Relaxed structures from a DFT study of Fe on Ti's site in TiO2 (I41/amd)

They can include metastable forms, forms that only their symmetry keeps from distorting, and reference structures, such as a clean host or a free molecule. Many lattices were held, and may come from another functional. Learned potentials proposed many of the starting structures, and made any amorphous part.

A supercell with the defect (1 Fe, 108 O and 53 Ti atoms, charge -1, net moment 5 μB), relaxed in HSE06:
162
Lattice="-3.7775 7.5551 9.5809 -7.5551 3.7775 -9.5809 -13.2214 -1.8888 4.7904" pbc="T T T"
O -15.119 2.831 -6.404
O -11.349 2.831 -6.39
O -7.555 2.833 -6.343
Ti -13.215 2.832 -5.991
Ti -9.424 2.833 -5.991
Ti -5.69 2.835 -5.992
O -13.229 4.722 -5.569
O -9.454 4.724 -5.565
O -16.993 2.838 -4.012
O -13.223 2.834 -4.005
O -9.446 2.834 -3.997
O -5.663 2.834 -3.996
O -9.439 6.612 -4.012
Ti -16.999 4.721 -3.594
Ti -13.22 4.717 -3.593
Ti -9.447 4.714 -3.594
O -15.111 4.728 -3.174
O -11.334 4.728 -3.179
O -7.554 4.726 -3.174
O -16.984 0.944 -1.6
O -13.215 0.941 -1.612
O -9.44 0.94 -1.613
O -5.664 0.941 -1.612
O -1.891 0.955 -1.621
O -20.776 4.712 -1.617
O -16.998 4.72 -1.616
O -13.223 4.715 -1.618
O -9.442 4.714 -1.616
O -5.665 4.723 -1.614
O -13.225 8.487 -1.623
O -9.441 8.487 -1.623
Ti -15.12 0.946 -1.2
Ti -11.335 0.947 -1.197
Ti -7.557 0.943 -1.2
Ti -3.778 0.942 -1.197
Ti -18.892 4.722 -1.198
Ti -15.112 4.725 -1.197
Ti -11.334 4.732 -1.195
Ti -7.557 4.724 -1.2
Ti -11.335 8.524 -1.194
O -18.876 2.836 -0.773
O -15.103 2.835 -0.777
O -11.329 2.826 -0.783
O -7.551 2.832 -0.78
O -3.775 2.835 -0.78
O -18.886 6.61 -0.78
O -15.108 6.61 -0.779
O -11.332 6.595 -0.795
O -7.555 6.609 -0.78
O -11.333 10.388 -0.842
O -15.116 0.946 0.784
O -11.331 0.942 0.778
O -7.557 0.944 0.779
O -3.787 0.948 0.779
O -18.891 4.725 0.78
O -15.116 4.723 0.779
O -11.333 4.713 0.771
O -7.555 4.721 0.778
O -15.121 8.497 0.778
O -11.334 8.462 0.752
Ti -18.885 2.828 1.198
Ti -15.106 2.833 1.197
Ti -11.332 2.843 1.19
Ti -7.554 2.831 1.196
Ti -3.774 2.831 1.198
Ti -22.668 6.607 1.197
Ti -18.89 6.607 1.199
Ti -15.109 6.612 1.199
Ti -11.333 6.636 1.183
Ti -7.555 6.61 1.198
Ti -15.085 10.388 1.212
Fe -11.334 10.39 1.196
O -16.999 2.838 1.618
O -13.222 2.835 1.61
O -9.443 2.833 1.614
O -5.668 2.836 1.616
O -20.775 6.615 1.615
O -17.001 6.611 1.619
O -13.226 6.605 1.617
O -9.44 6.605 1.617
O -13.26 10.389 1.642
O -11.332 -0.934 3.168
O -15.111 2.841 3.173
O -11.331 2.842 3.171
O -7.556 2.833 3.173
O -3.78 2.831 3.174
O -18.89 6.609 3.175
O -15.113 6.613 3.176
O -11.332 6.621 3.174
O -7.553 6.611 3.174
Ti -13.221 -0.961 3.596
Ti -9.445 -0.948 3.591
Ti -16.999 2.835 3.593
Ti -13.221 2.829 3.595
Ti -9.448 2.834 3.59
Ti -5.669 2.833 3.593
Ti -1.885 2.833 3.593
Ti -20.78 6.616 3.595
Ti -17 6.615 3.595
Ti -13.219 6.612 3.594
Ti -9.45 6.613 3.591
Ti -5.669 6.613 3.595
O -9.447 0.947 4.01
O -13.219 0.962 3.994
O -16.999 4.723 4.013
O -13.219 4.731 4.008
O -9.442 4.724 4.01
O -5.667 4.721 4.009
O -20.787 8.499 4.012
O -17.008 8.498 4.015
O -13.231 8.498 4.018
O -9.431 8.497 4.018
O -13.222 -0.905 5.543
O -17.001 2.835 5.569
O -13.222 2.844 5.561
O -9.444 2.835 5.566
O -5.671 2.833 5.567
O -20.77 6.607 5.568
O -16.999 6.61 5.572
O -13.219 6.612 5.571
O -9.449 6.609 5.57
O -5.67 6.609 5.569
Ti -13.22 0.921 5.974
Ti -16.997 4.722 5.99
Ti -13.22 4.715 5.983
Ti -9.441 4.723 5.987
Ti -5.661 4.719 5.987
Ti -20.802 8.501 6.002
Ti -17.009 8.5 5.996
Ti -13.226 8.498 5.989
Ti -9.439 8.503 5.989
O -15.114 0.954 6.407
O -11.33 0.955 6.408
O -18.887 4.721 6.407
O -15.11 4.724 6.406
O -11.332 4.723 6.407
O -7.558 4.726 6.405
O -3.779 4.72 6.391
O -22.628 8.5 6.433
O -18.879 8.5 6.414
O -15.108 8.498 6.408
O -11.331 8.5 6.409
O -7.556 8.494 6.407
O -16.998 4.718 7.966
O -13.22 4.719 7.965
O -9.443 4.721 7.965
Ti -15.109 4.724 8.386
Ti -11.335 4.724 8.384
Ti -7.556 4.727 8.384
O -15.107 2.831 8.798
O -18.88 6.609 8.802
O -15.105 6.607 8.799
O -11.329 6.609 8.801
O -7.544 6.61 8.802
O -15.111 4.72 10.358
O -11.333 4.721 10.359
Ti -18.879 6.614 10.78
Ti -15.109 6.615 10.778
Ti -11.324 6.609 10.784
O -17 6.613 11.182
O -13.222 6.608 11.196
O -9.454 6.611 11.205
